Relaxed structures: Ti2SnN

Films of Ti2SnN with (11-20) faces were cut to different thicknesses. Each has the bulk's composition, and bare surfaces. Indices refer to the conventional cell of the ordered crystal (P63/mmc). The in-plane lattice was held at the bulk's, and all atoms relaxed.

The (11-20) surface of Ti2SnN (P63/mmc), 4.7 Å film, relaxed in r2SCAN:
24
Lattice="13.4109 0 0 0 5.4662 0 0 0 16.1276" pbc="T T F"
Sn 10.058 0.617 6.467
Sn 3.353 4.849 6.467
Ti 0.974 1.045 6.635
Ti 5.731 1.045 6.635
N 0 2.733 6.608
N 6.705 2.733 6.608
Ti 7.68 4.421 6.635
Ti 12.437 4.421 6.635
N 0 0 8.064
N 6.705 0 8.064
Ti 7.853 1.833 8.064
Ti 12.263 1.833 8.064
Sn 3.353 1.956 8.064
Sn 10.058 3.51 8.064
Ti 1.148 3.633 8.064
Ti 5.558 3.633 8.064
Ti 0.974 1.045 9.493
Ti 5.731 1.045 9.493
N 0 2.733 9.52
N 6.705 2.733 9.52
Ti 7.68 4.421 9.493
Ti 12.437 4.421 9.493
Sn 10.058 0.617 9.66
Sn 3.353 4.849 9.66

The (11-20) surface of Ti2SnN (P63/mmc), 4.7 Å film, relaxed in PBEsol:
24
Lattice="13.333 0 0 0 5.422 0 0 0 16.1276" pbc="T T F"
Sn 10 0.636 6.481
Sn 3.333 4.786 6.481
N 0 2.711 6.61
N 6.666 2.711 6.61
Ti 0.985 1.044 6.657
Ti 5.681 1.044 6.657
Ti 7.652 4.378 6.657
Ti 12.348 4.378 6.657
N 0 0 8.064
N 6.666 0 8.064
Ti 7.8 1.798 8.064
Ti 12.2 1.798 8.064
Sn 3.333 1.945 8.064
Sn 10 3.477 8.064
Ti 1.133 3.624 8.064
Ti 5.533 3.624 8.064
Ti 0.985 1.044 9.47
Ti 5.681 1.044 9.47
N 0 2.711 9.517
N 6.666 2.711 9.517
Ti 7.652 4.378 9.47
Ti 12.348 4.378 9.47
Sn 10 0.636 9.647
Sn 3.333 4.786 9.647

The (11-20) surface of Ti2SnN (P63/mmc), 6.3 Å film, relaxed in r2SCAN:
32
Lattice="13.4109 0 0 0 5.4662 0 0 0 17.6913" pbc="T T F"
Sn 10.058 0.641 6.229
Sn 3.353 4.825 6.229
Ti 0.988 1.042 6.606
Ti 5.718 1.042 6.606
Ti 7.693 4.424 6.606
Ti 12.423 4.424 6.606
N 0 2.733 6.651
N 6.705 2.733 6.651
Sn 3.353 1.955 7.84
Sn 10.058 3.511 7.84
N 0 0 8.081
N 6.705 0 8.081
Ti 7.814 1.785 8.069
Ti 12.303 1.785 8.069
Ti 1.108 3.681 8.069
Ti 5.597 3.681 8.069
Ti 1.108 0.948 9.622
Ti 5.597 0.948 9.622
N 0 2.733 9.61
N 6.705 2.733 9.61
Ti 7.814 4.518 9.622
Ti 12.303 4.518 9.622
Sn 10.058 0.778 9.852
Sn 3.353 4.688 9.852
N 0 0 11.041
N 6.705 0 11.041
Ti 7.693 1.691 11.085
Ti 12.423 1.691 11.085
Ti 0.988 3.775 11.085
Ti 5.718 3.775 11.085
Sn 3.353 2.092 11.462
Sn 10.058 3.374 11.462

The (11-20) surface of Ti2SnN (P63/mmc), 6.3 Å film, relaxed in PBEsol:
32
Lattice="13.333 0 0 0 5.422 0 0 0 17.6913" pbc="T T F"
Sn 10 0.676 6.304
Sn 3.333 4.746 6.304
Ti 0.995 1.04 6.639
Ti 5.671 1.04 6.639
Ti 7.662 4.382 6.639
Ti 12.338 4.382 6.639
N 0 2.711 6.655
N 6.666 2.711 6.655
Sn 3.333 1.94 7.876
Sn 10 3.482 7.876
N 0 0 8.08
N 6.666 0 8.08
Ti 7.763 1.771 8.085
Ti 12.236 1.771 8.085
Ti 1.097 3.651 8.085
Ti 5.57 3.651 8.085
Ti 1.097 0.94 9.607
Ti 5.57 0.94 9.607
N 0 2.711 9.611
N 6.666 2.711 9.611
Ti 7.763 4.481 9.607
Ti 12.236 4.481 9.607
Sn 10 0.771 9.815
Sn 3.333 4.651 9.815
N 0 0 11.036
N 6.666 0 11.036
Ti 7.662 1.671 11.052
Ti 12.338 1.671 11.052
Ti 0.995 3.751 11.052
Ti 5.671 3.751 11.052
Sn 3.333 2.035 11.387
Sn 10 3.387 11.387

The (11-20) surface of Ti2SnN (P63/mmc), 7.8 Å film, relaxed in r2SCAN:
40
Lattice="13.4109 0 0 0 5.4662 0 0 0 19.2551" pbc="T T F"
Sn 10.058 0.671 6.273
Sn 3.353 4.795 6.273
Ti 0.979 1.024 6.625
Ti 5.726 1.024 6.625
Ti 7.685 4.442 6.625
Ti 12.431 4.442 6.625
N 0 2.733 6.671
N 6.705 2.733 6.671
Sn 3.353 1.912 7.885
Sn 10.058 3.554 7.885
N 0 0 8.097
N 6.705 0 8.097
Ti 7.83 1.791 8.076
Ti 12.287 1.791 8.076
Ti 1.124 3.675 8.076
Ti 5.581 3.675 8.076
Sn 10.058 0.761 9.628
Ti 1.057 0.943 9.628
Ti 5.648 0.943 9.628
N 0 2.733 9.628
N 6.705 2.733 9.628
Ti 7.763 4.524 9.628
Ti 12.353 4.524 9.628
Sn 3.353 4.705 9.628
N 0 0 11.158
N 6.705 0 11.158
Ti 7.83 1.791 11.18
Ti 12.287 1.791 11.18
Ti 1.124 3.675 11.18
Ti 5.581 3.675 11.18
Sn 3.353 1.912 11.37
Sn 10.058 3.554 11.37
Ti 0.979 1.024 12.63
Ti 5.726 1.024 12.63
N 0 2.733 12.585
N 6.705 2.733 12.585
Ti 7.685 4.442 12.63
Ti 12.431 4.442 12.63
Sn 10.058 0.671 12.982
Sn 3.353 4.795 12.982

The (11-20) surface of Ti2SnN (P63/mmc), 7.8 Å film, relaxed in PBEsol:
40
Lattice="13.333 0 0 0 5.422 0 0 0 19.2551" pbc="T T F"
Sn 10 0.69 6.313
Sn 3.333 4.732 6.313
Ti 0.986 1.022 6.655
Ti 5.681 1.022 6.655
N 0 2.711 6.681
N 6.666 2.711 6.681
Ti 7.652 4.4 6.655
Ti 12.347 4.4 6.655
Sn 3.333 1.901 7.908
Sn 10 3.521 7.908
N 0 0 8.105
N 6.666 0 8.105
Ti 7.777 1.772 8.094
Ti 12.223 1.772 8.094
Ti 1.11 3.65 8.094
Ti 5.556 3.65 8.094
Sn 10 0.76 9.628
Ti 1.053 0.932 9.628
Ti 5.614 0.932 9.628
N 0 2.711 9.628
N 6.666 2.711 9.628
Ti 7.719 4.49 9.628
Ti 12.28 4.49 9.628
Sn 3.333 4.662 9.628
N 0 0 11.15
N 6.666 0 11.15
Ti 7.777 1.772 11.161
Ti 12.223 1.772 11.161
Ti 1.11 3.65 11.161
Ti 5.556 3.65 11.161
Sn 3.333 1.901 11.347
Sn 10 3.521 11.347
Ti 0.986 1.022 12.6
Ti 5.681 1.022 12.6
N 0 2.711 12.574
N 6.666 2.711 12.574
Ti 7.652 4.4 12.6
Ti 12.347 4.4 12.6
Sn 10 0.69 12.942
Sn 3.333 4.732 12.942
